Relaxed structures: amorphous SiO2/HfO2 with an oxide layer of 50% Ti and 50% Y

Each slab has the added oxide between SiO2 below and HfO2 above. Learned potentials melted, quenched and relaxed it. DFT then relaxed only its middle, for up to 12 steps.

A slab (Hf24O110Si24Ti4Y4), relaxed in r2SCAN:
166
Lattice="10.5 0 0 0 10.5 0 0 0 29" pbc="T T F"
O 0.204 5.249 5.209
O 2.096 7.242 5.342
O 9.776 2.42 5.464
O 7.37 8.236 5.547
O 7.091 1.838 5.609
O 10 7.893 5.564
O 4.869 7.239 5.678
O 8.949 10.359 5.673
Si 0.604 6.722 5.829
Si 10.411 3.842 6.046
Si 8.625 1.405 6.095
Si 8.78 8.806 6.146
O 4.255 3.054 6.214
Si 3.409 7.758 6.187
O 3.461 9.398 6.211
Si 6.324 7.329 6.4
Si 5.748 2.313 6.497
O 1.421 3.504 6.629
O 7.015 5.874 6.589
O 5.224 0.851 7.018
O 9.135 4.276 6.958
Si 2.862 2.906 7.135
Si 3.783 0.12 7.242
O 2.651 1.291 7.205
O 6.499 3.457 7.369
Si 7.624 4.631 7.413
O 0.657 6.54 7.447
O 8.755 1.414 7.739
O 3.221 7.095 7.665
O 8.639 8.682 7.794
O 6.136 8.044 7.863
Si 1.826 6.92 8.488
O 3.176 3.6 8.594
O 3.758 9.966 8.703
Si 7.291 8.768 8.753
O 7.843 4.937 8.976
O 7.026 10.352 9.001
O 1.554 8.38 9.102
Si 8.168 0.996 9.162
O 2.008 5.746 9.577
Si 2.525 9.529 9.736
O 7.465 2.31 9.762
Si 3.194 4.672 9.826
O 1.553 0.292 9.978
O 9.414 0.569 10.056
O 7.715 8.135 10.11
Si 7.685 3.825 10.227
O 4.557 5.545 10.159
Si 0.281 0.712 10.897
O 9.399 6.324 11.123
O 3.031 8.94 11.148
O 2.951 3.823 11.182
O 6.327 3.998 11.163
O 0.641 2.252 11.312
O 8.893 3.881 11.292
Si 5.575 5.426 11.431
Si 8.146 7.327 11.389
O 6.726 6.519 11.687
Si 9.566 5.085 12.168
O 0.055 10.416 12.24
Ti 1.697 3.213 12.354
O 8.606 8.232 12.607
O 0.513 4.611 12.723
Si 2.577 8.643 12.707
O 4.829 5.138 12.845
O 1.041 8.184 13.018
O 3.391 7.265 13.062
Y 5.08 2.553 13.238
O 2.833 2.175 13.357
O 8.747 5.463 13.53
Ti 10.135 9.199 13.601
O 2.92 9.962 13.554
O 5.991 0.713 13.666
Si 3.988 6.07 13.963
O 8.522 0.11 14.202
O 6.629 8.575 14.184
Ti 8.004 7.208 14.412
Si 6.959 10.185 14.451
O 2.945 4.961 14.621
Hf 2.129 0.794 14.928
O 9.448 8.02 14.947
O 0.273 2.385 15.015
O 0.397 10.309 14.96
O 5.036 3.421 15.108
O 4.835 6.658 15.149
Y 9.556 4.38 15.427
Ti 9.442 1.211 15.508
O 8.285 2.688 15.569
Si 3.659 3.94 15.755
O 7.794 6.174 15.845
Y 4.896 8.63 15.942
O 2.72 2.615 15.999
O 6.685 10.112 16.048
O 3.061 10.031 16.122
O 9.022 0.793 17.293
O 3.651 4.617 17.254
O 9.052 4.658 17.526
O 1.128 1.04 17.736
O 3.635 7.974 17.704
O 6.245 8.051 17.691
Y 7.583 2.801 17.791
O 1.178 4.575 17.789
O 6.398 4.665 17.812
O 8.781 8.081 17.797
O 1.142 7.974 17.872
O 6.395 1.009 18.044
Hf 7.705 6.297 17.967
Hf 7.562 9.772 18.026
O 3.565 1.063 18.058
Hf 2.386 2.724 18.113
Hf 2.47 9.785 18.132
Hf 2.357 6.307 18.176
Hf 10.275 1.023 19.272
O 9.179 2.737 19.303
Hf 10.255 4.51 19.288
Hf 10.191 8.075 19.298
Hf 5.015 1.11 19.412
Hf 5.154 4.561 19.354
Hf 5.025 7.997 19.362
O 3.86 3.014 19.456
O 3.856 6.195 19.491
O 9.143 6.243 19.481
O 9.09 9.893 19.473
O 3.896 9.699 19.579
O 1.154 2.771 19.769
O 6.354 2.857 19.828
O 1.163 6.258 19.793
O 6.433 6.361 19.761
O 6.42 9.656 19.774
O 1.126 9.81 19.759
O 0.003 1.04 21.455
O 5.252 1.039 21.456
O 0.002 4.538 21.452
O 5.252 4.539 21.458
O 0.001 8.045 21.454
O 5.252 8.038 21.454
O 2.531 1.043 21.649
O 2.53 8.044 21.646
O 7.781 1.037 21.655
O 2.53 4.542 21.651
O 7.779 4.536 21.651
O 7.78 8.04 21.653
Hf 1.416 2.792 21.937
Hf 6.665 2.786 21.941
Hf 1.416 6.294 21.935
Hf 6.666 6.288 21.939
Hf 1.413 9.793 21.935
Hf 6.665 9.789 21.94
Hf 3.999 1.04 23.041
Hf 9.253 1.038 23.043
Hf 4.002 4.541 23.042
Hf 9.253 4.537 23.038
Hf 3.999 8.042 23.038
Hf 9.252 8.041 23.041
O 0.047 2.792 23.411
O 5.296 2.789 23.414
O 0.048 6.293 23.408
O 5.298 6.293 23.414
O 0.044 9.793 23.41
O 5.29 9.789 23.408
O 2.854 2.793 23.466
O 8.106 2.789 23.468
O 2.856 6.294 23.462
O 8.108 6.288 23.463
O 2.849 9.793 23.465
O 8.101 9.789 23.473

A slab (Hf24O110Si24Ti4Y4), relaxed in r2SCAN:
166
Lattice="10.5 0 0 0 10.5 0 0 0 29" pbc="T T F"
O 7.592 0.254 5.233
O 5.003 0.852 5.223
O 8.409 8.034 5.238
O 2.281 0.068 5.509
O 10.147 10.115 5.459
O 7.334 5.437 5.61
O 4.732 4.597 5.673
O 6.743 2.852 5.778
Si 8.635 9.6 5.76
Si 6.46 1.243 5.893
O 2.041 4.934 5.946
Si 3.574 0.929 6.021
O 3.147 2.494 5.976
O 9.927 5.965 6.043
Si 8.407 6.592 6.068
Si 6.264 4.363 6.228
Si 3.355 4.049 6.361
Si 0.918 10.482 6.407
Si 0.693 5.272 6.814
O 0.814 1.424 7.13
O 8.428 9.501 7.369
O 3.861 0.274 7.497
O 6.341 0.931 7.485
O 0.218 3.897 7.479
O 7.872 6.981 7.56
O 0.94 9.397 7.611
O 5.873 8.886 7.676
O 6.105 4.55 7.86
O 3.555 4.084 7.987
O 1.153 6.205 8.042
Si 7.405 8.448 8.065
Si 5.293 10.36 8.138
Si 0.314 2.493 8.22
O 9.287 2.164 8.613
Si 4.897 4.13 8.9
Si 0.432 9.443 9.178
O 1.241 2.585 9.562
Si 0.941 6.593 9.553
O 0.079 7.941 9.623
O 9.637 10.323 9.569
O 5.295 2.747 9.668
O 7.347 8.52 9.681
O 5.302 10.249 9.755
Si 9.037 1.27 9.936
O 4.58 5.182 10.076
O 2.418 6.82 10.214
O 1.589 9.968 10.178
O 7.48 1.284 10.269
O 0.058 5.454 10.275
O 4.87 7.763 10.286
Si 5.986 8.94 10.524
Si 3.962 6.528 10.663
Si 6.42 2.389 10.793
O 7.174 3.784 11.149
O 9.869 1.913 11.197
Si 0.917 2.452 11.164
O 1.931 1.384 11.845
Si 1.586 10.289 11.776
Si 0.091 5.188 11.871
O 1.01 3.838 12.017
O 6.32 9.078 12.057
O 5.855 1.774 12.188
O 3.735 6.389 12.307
O 9.112 4.956 12.44
O 2.649 9.215 12.409
Si 7.515 4.612 12.518
O 0.841 6.504 12.494
O 0.232 10.037 12.636
O 6.49 5.8 12.778
Ti 2.335 7.488 12.857
Si 6.016 2.353 13.685
O 7.359 3.421 13.718
Y 6.953 7.815 13.672
O 4.759 3.196 14.091
Y 3.84 5.033 14.415
O 8.378 9.478 14.518
Hf 10.221 10.421 14.524
O 8.359 6.477 14.55
O 2.767 7.258 14.609
O 0.878 1.53 14.745
O 6.539 1.343 14.862
O 0.529 5.982 14.996
O 0.862 9.115 15.403
Si 9.502 6.098 15.518
O 2.445 3.919 15.593
O 6.001 8.567 15.552
Ti 2.038 2.239 15.943
Ti 1.302 7.417 15.867
Hf 7.124 10.184 15.924
Y 7.919 2.973 15.982
O 8.994 1.019 16.142
O 3.577 1.205 16.19
O 4.804 5.635 16.203
O 9.175 4.742 16.371
O 9.852 7.274 16.635
Y 4.467 8.057 17.221
O 6.28 3.252 17.417
O 2.215 7.087 17.41
O 5.68 10.444 17.441
O 0.983 1.995 17.511
Hf 4.682 4.49 17.834
O 8.091 9.802 17.814
Ti 4.154 0.946 17.879
O 3.171 9.848 17.977
O 3.482 2.874 18.081
O 8.772 2.912 18.13
O 7.843 6.458 18.192
Hf 9.73 1.034 18.251
Hf 9.436 4.979 18.43
Hf 9.229 8.114 18.39
O 0.14 9.594 18.43
O 0.815 4.472 18.737
O 4.501 6.372 18.657
O 10.465 6.753 19.212
O 5.669 8.423 19.155
O 5.71 1.356 19.448
Hf 1.866 2.83 19.366
Hf 7.04 2.902 19.405
Hf 1.973 6.319 19.37
Hf 6.727 10.098 19.413
O 5.859 4.565 19.548
Hf 1.834 9.986 19.493
Hf 6.417 6.576 19.602
O 0.521 1.257 19.788
O 3.065 1.095 19.858
O 8.272 1.064 19.853
O 2.964 4.629 19.957
O 8.372 4.555 20.018
O 2.624 8.151 19.98
O 8.079 8.266 20.023
O 1.775 2.904 21.585
O 7.024 2.908 21.596
O 1.772 6.408 21.59
O 7.019 6.41 21.602
O 1.771 9.899 21.585
O 7.018 9.903 21.598
O 4.304 2.903 21.787
O 9.551 2.905 21.791
O 4.302 6.404 21.784
O 9.548 6.405 21.79
O 4.3 9.901 21.792
O 9.547 9.901 21.794
Hf 3.19 1.152 22.069
Hf 8.439 1.153 22.08
Hf 3.188 4.653 22.068
Hf 8.436 4.654 22.083
Hf 3.185 8.152 22.071
Hf 8.432 8.153 22.085
Hf 0.528 2.901 23.174
Hf 5.773 2.902 23.18
Hf 0.523 6.402 23.176
Hf 5.768 6.402 23.183
Hf 0.527 9.899 23.175
Hf 5.772 9.901 23.183
O 1.821 1.15 23.539
O 1.822 4.649 23.543
O 1.822 8.155 23.549
O 4.626 1.154 23.603
O 7.069 1.155 23.551
O 9.882 1.153 23.603
O 7.068 4.65 23.558
O 4.625 4.655 23.6
O 9.881 4.655 23.605
O 4.625 8.149 23.603
O 9.879 8.15 23.607
O 7.068 8.157 23.563

A slab (Hf24O110Si24Ti4Y4), relaxed in r2SCAN:
166
Lattice="10.5 0 0 0 10.5 0 0 0 29" pbc="T T F"
O 1.678 7.81 5.076
O 2.26 10.498 5.309
O 1.025 2.388 5.519
O 9.948 6.637 5.542
O 1.518 5.007 5.574
O 4.038 8.484 5.728
O 7.526 5.428 5.847
Si 2.509 8.99 5.834
Si 1.042 6.544 5.858
Si 2.102 1.363 6.184
O 3.497 2.172 6.174
O 5.747 3.474 6.249
O 5.216 6.1 6.209
O 5.687 0.768 6.334
Si 0.705 3.779 6.294
O 9.637 4.157 6.267
Si 9.001 5.64 6.396
Si 6.244 4.941 6.695
Si 4.938 7.596 6.737
Si 4.978 2.168 6.789
O 6.199 8.6 7.009
O 2.074 9.091 7.387
O 1.365 6.654 7.457
Si 6.011 10.142 7.476
O 1.629 1.094 7.733
O 0.963 3.523 7.896
O 8.922 6.267 7.888
O 7.383 0.137 8.143
O 4.189 7.248 8.105
O 9.574 1.588 8.192
O 6.573 4.87 8.302
O 4.911 2.234 8.432
Si 1.471 7.997 8.382
Si 0.591 2.062 8.536
O 4.709 10.22 8.501
O 10.448 8.305 8.809
Si 8.236 1.189 9.011
O 7.364 2.522 9.165
Si 9.377 7.129 9.168
Si 4.686 0.993 9.509
Si 6.781 3.937 9.619
Si 3.849 7.394 9.671
O 2.308 7.866 9.739
O 8.135 7.918 9.906
O 0.921 2.2 10.134
O 3.282 1.258 10.219
O 3.949 5.909 10.225
O 9.917 6.106 10.334
O 8.66 0.661 10.47
O 5.464 3.812 10.561
O 7.894 4.551 10.583
O 4.727 8.415 10.559
O 5.72 0.497 10.66
Si 2.298 2.253 11.013
O 2.939 3.731 11.214
Si 4.249 4.677 11.183
Si 8.939 5.39 11.443
Si 8.325 8.072 11.515
Ti 5.386 9.509 11.819
Si 8.238 0.472 12.004
O 9.826 8.415 11.955
O 7.469 9.422 12.006
O 8.048 6.618 12.192
O 2.148 1.679 12.519
O 9.605 4.599 12.646
O 4.675 5.327 12.621
O 7.246 1.446 12.768
O 4.224 10.43 12.829
O 9.584 0.383 12.899
O 1.761 9.648 12.898
O 5.65 7.947 13.019
Si 2.74 0.387 13.308
Ti 0.064 9.373 13.31
Si 4.742 6.711 13.498
O 3.221 7.277 13.675
O 0.57 7.154 14.266
Y 9.566 5.5 14.572
Y 7.541 2.273 14.684
Si 2.108 7.123 14.819
O 2.688 0.618 14.895
O 5.381 6.212 14.945
O 10.301 9.659 15.108
O 7.751 4.383 15.21
O 8.701 7.5 15.497
O 2.524 5.754 15.595
O 0.37 4.09 15.69
O 4.719 8.97 15.707
O 5.751 2.739 15.893
Y 6.534 8.009 16.021
O 1.889 8.259 15.977
Hf 6.08 4.781 16.147
O 8.759 1.34 16.182
Ti 10.23 8.227 16.186
Hf 3.157 9.844 16.41
Y 0.42 2.132 16.841
Ti 1.459 5.047 16.867
O 0.08 6.391 17.255
O 6.709 6.251 17.409
O 1.768 0.622 17.533
O 4.315 0.471 17.625
O 2.199 3.526 17.579
O 9.735 9.247 17.681
O 6.856 9.363 17.738
Hf 8.277 0.374 17.85
Hf 5.274 2.152 17.853
O 5.527 4.2 18.052
O 10.018 3.933 18.284
O 2.635 5.861 18.541
O 2.919 8.925 18.461
O 6.913 1.56 18.607
O 9.772 1.286 18.758
Hf 9.909 5.903 19.171
Hf 2.75 0.55 19.264
Hf 6.258 5.606 19.343
O 3.955 2.31 19.371
O 8.654 7.403 19.432
O 5.235 7.418 19.542
Hf 2.808 3.958 19.559
Hf 6.192 9.166 19.65
Hf 2.87 7.469 19.663
Hf 9.969 8.957 19.71
O 1.509 2.238 19.85
O 0.794 7.383 19.807
Hf 10.178 2.836 19.912
O 8.096 4.941 20.064
O 8.111 9.983 20.085
O 0.893 4.725 20.236
O 4.502 4.994 20.243
O 1.119 10.099 20.215
O 4.597 10.181 20.182
O 2.828 3.572 21.82
O 6.33 3.572 21.822
O 9.83 3.574 21.824
O 2.829 8.822 21.809
O 6.327 8.825 21.81
O 9.83 8.828 21.808
O 2.828 0.849 22.004
O 6.329 0.849 22.008
O 9.829 0.853 22.006
O 2.829 6.096 22.015
O 6.33 6.097 22.014
O 9.83 6.099 22.004
Hf 1.078 4.982 22.304
Hf 4.579 4.982 22.305
Hf 8.08 4.982 22.306
Hf 1.078 10.234 22.291
Hf 4.577 10.233 22.29
Hf 8.079 10.236 22.29
Hf 2.829 2.315 23.4
Hf 6.329 2.315 23.402
Hf 9.829 2.315 23.404
Hf 2.829 7.571 23.396
Hf 6.33 7.571 23.396
Hf 9.83 7.57 23.391
O 1.079 1.165 23.822
O 4.577 1.166 23.82
O 8.079 1.166 23.824
O 1.08 3.608 23.776
O 4.578 3.608 23.775
O 8.078 3.608 23.778
O 1.074 6.421 23.826
O 4.58 6.421 23.829
O 8.083 6.422 23.826
O 1.078 8.861 23.762
O 4.577 8.862 23.763
O 8.075 8.861 23.759

A slab (Hf24O110Si24Ti4Y4), relaxed in r2SCAN:
166
Lattice="10.5 0 0 0 10.5 0 0 0 29" pbc="T T F"
O 0.426 2.668 5.138
O 5.72 2.302 5.203
O 3.056 2.138 5.261
O 8.345 2.953 5.291
O 6.562 4.777 5.769
Si 6.883 3.196 5.899
Si 9.728 3.36 5.999
Si 4.426 1.811 6.051
Si 1.737 2.535 6.094
O 10.031 4.957 6.124
O 4.343 6.039 6.093
O 3.531 8.483 6.172
O 1.696 6.511 6.272
O 4.562 0.267 6.428
Si 3.181 6.99 6.673
Si 5.746 5.693 6.818
O 1.871 3.975 6.863
Si 0.891 5.282 6.964
O 1.403 1.349 7.17
O 6.633 6.939 7.306
Si 4.098 9.515 7.294
O 4.299 2.592 7.474
O 6.863 2.815 7.493
O 9.836 2.84 7.553
O 9.449 0.381 8.028
Si 0.095 1.511 8.126
O 5.412 4.876 8.179
O 5.341 8.984 8.184
Si 5.512 3.273 8.293
O 3.284 7.019 8.308
O 7.892 8.933 8.355
O 2.936 9.624 8.446
O 0.522 5.616 8.502
Si 6.588 8.017 8.51
Si 8.516 10.202 9.18
Si 2.884 8.237 9.321
O 0.46 1.654 9.685
O 5.452 2.808 9.787
O 6.63 7.176 9.915
O 1.514 7.652 9.93
O 7.363 0.544 10
Si 1.051 6.076 9.966
O 9.585 10.017 10.412
O 2.195 4.996 10.453
O 3.902 8.443 10.54
Si 10.409 0.81 10.972
O 10.387 6.178 11.067
Si 5.751 3.396 11.245
O 6.797 4.668 11.209
Si 6.748 6.341 11.309
O 3.659 0.597 11.439
Si 6.859 0.549 11.597
O 1.18 0.145 11.718
Si 4.193 9.573 11.685
O 5.771 9.826 11.664
O 4.352 4.001 11.805
Si 2.725 4.167 11.772
O 2.135 2.667 11.892
O 9.804 1.938 11.981
O 6.307 2.069 11.987
O 8.127 6.707 12.131
Si 2.375 1.113 12.243
O 5.579 6.654 12.331
Si 9.758 6.784 12.429
O 7.879 0.111 12.721
O 2.356 5.117 13.015
O 10.142 8.24 13.035
O 3.423 8.949 12.95
Y 3.727 6.855 13.246
Si 9.821 1.947 13.636
O 9.943 5.675 13.596
O 2.358 0.752 13.842
O 10.142 0.404 14.049
O 8.465 2.735 14.13
O 0.586 2.784 14.32
Y 7.907 5.16 14.252
Hf 1.034 9.29 14.354
Y 8.335 9.441 14.413
O 1.803 7.307 14.618
Y 1.098 4.906 14.94
O 7.332 7.185 14.929
O 3.16 3.359 15.082
O 4.647 7.454 15.222
Ti 2.1 1.87 15.333
O 6.269 3.895 15.28
O 6.426 9.417 15.74
Si 6.144 7.811 15.834
O 10.131 9.083 15.751
O 2.418 9.352 15.873
Ti 7.79 2.69 15.979
Ti 4.795 2.933 16.017
O 9.075 4.509 15.961
Ti 2.951 7.552 16.127
O 8.581 1.06 16.158
O 2.83 5.69 16.226
O 3.624 1.33 16.351
O 6.171 1.646 16.374
O 1.071 1.111 16.682
O 0.986 4.178 17.186
Hf 9.848 0.008 17.385
O 6.1 7.285 17.369
Hf 2.711 0.002 17.702
O 4.704 3.719 17.65
Hf 6.321 10.406 17.655
O 7.777 3.543 17.778
O 8.088 9.385 17.847
O 4.528 9.48 17.812
Hf 9.675 4.748 17.998
O 2.574 7.501 17.957
Hf 2.429 5.248 18.203
O 0.949 9.633 18.259
O 8.301 6.208 18.352
Hf 6.265 5.353 18.468
O 4.325 5.99 18.759
O 9.233 1.13 18.889
O 0.644 6.121 18.852
O 6.196 1.417 19.038
O 3.218 1.208 19.133
Hf 4.612 7.93 19.331
Hf 7.905 7.949 19.36
Hf 1.069 8.028 19.446
Hf 7.978 2.442 19.513
Hf 4.429 2.649 19.477
O 6.26 9.2 19.725
O 9.475 3.873 19.775
O 2.912 3.997 19.775
O 6.245 3.905 19.916
O 6.329 6.699 19.902
O 9.717 8.674 19.898
O 2.861 8.914 19.946
O 1.012 2.664 21.549
O 4.515 2.665 21.546
O 8.022 2.662 21.549
O 1.012 7.916 21.538
O 4.513 7.917 21.539
O 8.018 7.911 21.541
O 1.01 5.19 21.741
O 4.512 5.189 21.742
O 8.015 5.189 21.741
O 1.012 10.443 21.733
O 4.516 10.443 21.735
O 8.015 10.44 21.73
Hf 2.76 4.075 22.032
Hf 6.263 4.077 22.033
Hf 9.762 4.072 22.036
Hf 2.762 9.328 22.019
Hf 6.264 9.326 22.022
Hf 9.763 9.322 22.019
Hf 1.012 1.407 23.128
Hf 4.515 1.411 23.128
Hf 8.016 1.405 23.128
Hf 1.011 6.664 23.125
Hf 4.511 6.665 23.125
Hf 8.013 6.662 23.127
O 2.763 0.261 23.547
O 9.761 0.256 23.549
O 2.765 2.702 23.503
O 6.262 2.703 23.502
O 9.764 2.699 23.511
O 2.76 7.956 23.491
O 6.259 7.957 23.497
O 9.763 7.954 23.497
O 6.267 0.261 23.551
O 2.76 5.515 23.555
O 6.263 5.517 23.555
O 9.761 5.513 23.558

A slab (Hf24O110Si24Ti4Y4), relaxed in r2SCAN:
166
Lattice="10.5 0 0 0 10.5 0 0 0 29" pbc="T T F"
O 8.34 2.939 5.135
O 9.342 5.638 5.374
O 2.795 9.296 5.565
O 4.373 0.968 5.723
O 0.444 3.66 5.733
O 0.24 7.899 5.698
Si 9.357 4.074 5.821
O 2.63 5.498 5.839
O 7.881 7.636 6.095
O 5.598 9.187 6.145
Si 9.432 7.019 6.242
O 2.979 3.093 6.339
O 5.832 3.13 6.263
Si 4.148 9.952 6.27
O 5.072 6.774 6.432
Si 1.552 8.604 6.438
Si 7.42 2.819 6.543
Si 1.805 4.212 6.464
Si 4.413 2.364 6.571
Si 6.339 7.835 6.709
Si 3.541 6.37 6.887
O 8.438 3.956 7.219
O 2.469 7.542 7.302
O 0.802 9.751 7.301
O 7.462 1.465 7.476
O 9.897 6.681 7.782
O 1.189 4.68 7.921
O 3.784 10.035 7.863
O 4.423 2.023 8.159
O 3.766 5.393 8.162
O 6.7 7.83 8.287
Si 0.62 0.262 8.54
O 9.77 1.144 8.527
O 1.883 1.278 8.541
Si 3.447 0.871 8.724
Si 0.252 5.694 8.782
Si 8.202 1.289 8.931
O 1.133 6.897 9.458
Si 4.285 5.306 9.683
Si 5.951 7.593 9.718
O 8.007 10.329 9.731
O 5.758 5.987 9.812
O 0.799 9.784 9.812
O 9.736 5.176 9.917
O 7.844 2.433 9.964
O 4.458 8.205 10.048
O 3.884 0.661 10.273
O 4.439 3.818 10.257
Si 0.702 8.221 10.257
O 9.594 8.114 10.469
O 3.268 6.035 10.7
O 6.974 8.163 10.799
Si 8.29 9.07 10.751
Si 3.449 7.556 11.198
O 1.913 8.209 11.388
Si 9.467 5.241 11.534
Si 7.901 2.745 11.563
Si 4.872 3.63 11.802
Si 4.149 0.731 11.895
O 6.47 3.337 11.93
O 9.148 3.691 11.854
O 0.333 5.695 12.242
O 8.25 6.053 12.289
O 8.591 9.456 12.298
O 5.633 0.186 12.366
O 4.163 2.303 12.368
O 8.23 1.499 12.524
O 3.003 0.026 12.699
O 4.023 7.733 12.668
O 4.598 4.725 12.936
Ti 9.369 0.244 13.255
Y 2.239 8.876 13.694
Si 0.522 5.488 13.88
Ti 6.526 0.135 13.979
Si 8.04 5.941 13.959
O 0.452 10.319 14.035
O 1.338 4.147 14.125
O 6.813 4.933 14.309
O 1.222 6.905 14.307
Y 5.1 6.814 14.402
O 9.479 5.412 14.487
Hf 5.252 3.602 14.64
O 7.538 7.32 14.647
O 8.486 0.093 14.787
O 6.105 1.597 14.93
O 5.957 9.219 14.853
O 3.348 7.863 15.289
O 3.805 2.298 15.491
O 4.106 5.02 15.51
Y 1.969 3.445 15.997
Hf 10.27 10.301 16.076
Ti 1.931 7.124 16.168
O 0.42 1.756 16.404
O 0.833 5.496 16.406
O 1.105 8.808 16.398
O 5.929 3.606 16.647
Hf 7.032 8.382 16.55
O 5.751 6.827 16.651
O 8.97 8.911 16.847
Hf 5.134 1.733 16.937
O 6.283 10.337 17.19
Hf 4.815 5.219 17.492
O 3.119 6.475 17.531
O 8.376 6.66 17.707
O 3.657 3.388 17.83
Hf 9.938 5.332 17.846
O 8.779 3.539 17.859
O 3.96 0.331 18.04
O 10.083 0.084 18.111
Hf 10.222 2.072 18.398
O 0.888 3.888 18.467
Ti 10.082 8.64 18.538
O 0.448 6.912 18.602
O 6.493 8.404 18.795
O 6.254 1.81 18.905
O 6.287 5.146 19.08
Hf 5.656 10.22 19.086
O 1.258 9.127 19.339
Hf 7.497 3.364 19.436
Y 2.466 7.206 19.448
Hf 2.555 0.114 19.543
O 1.326 1.683 19.516
Hf 2.618 3.412 19.531
Hf 7.5 6.769 19.495
O 3.495 5.218 19.942
O 8.887 5.234 19.921
O 8.979 8.455 19.902
O 8.94 2.018 19.965
O 3.959 9.027 19.953
O 3.764 1.782 20.103
O 2.471 0.028 21.634
O 7.722 0.028 21.624
O 2.471 3.527 21.633
O 7.723 3.526 21.623
O 2.473 7.026 21.634
O 7.724 7.026 21.623
O 4.997 0.022 21.828
O 10.249 0.022 21.825
O 4.997 3.522 21.828
O 10.25 3.524 21.823
O 4.998 7.021 21.827
O 10.251 7.024 21.822
Hf 3.884 1.773 22.12
Hf 9.136 1.773 22.108
Hf 3.884 5.272 22.12
Hf 9.136 5.273 22.108
Hf 3.885 8.772 22.119
Hf 9.137 8.772 22.108
Hf 1.219 0.021 23.216
Hf 6.473 0.021 23.21
Hf 1.219 3.522 23.216
Hf 6.473 3.521 23.21
Hf 1.219 7.022 23.215
Hf 6.473 7.021 23.209
O 0.073 1.772 23.636
O 2.514 1.776 23.593
O 5.327 1.771 23.641
O 7.766 1.775 23.58
O 0.072 5.274 23.637
O 2.513 5.272 23.591
O 5.326 5.272 23.641
O 7.766 5.274 23.578
O 0.072 8.771 23.638
O 2.514 8.775 23.59
O 5.326 8.771 23.641
O 7.765 8.774 23.578
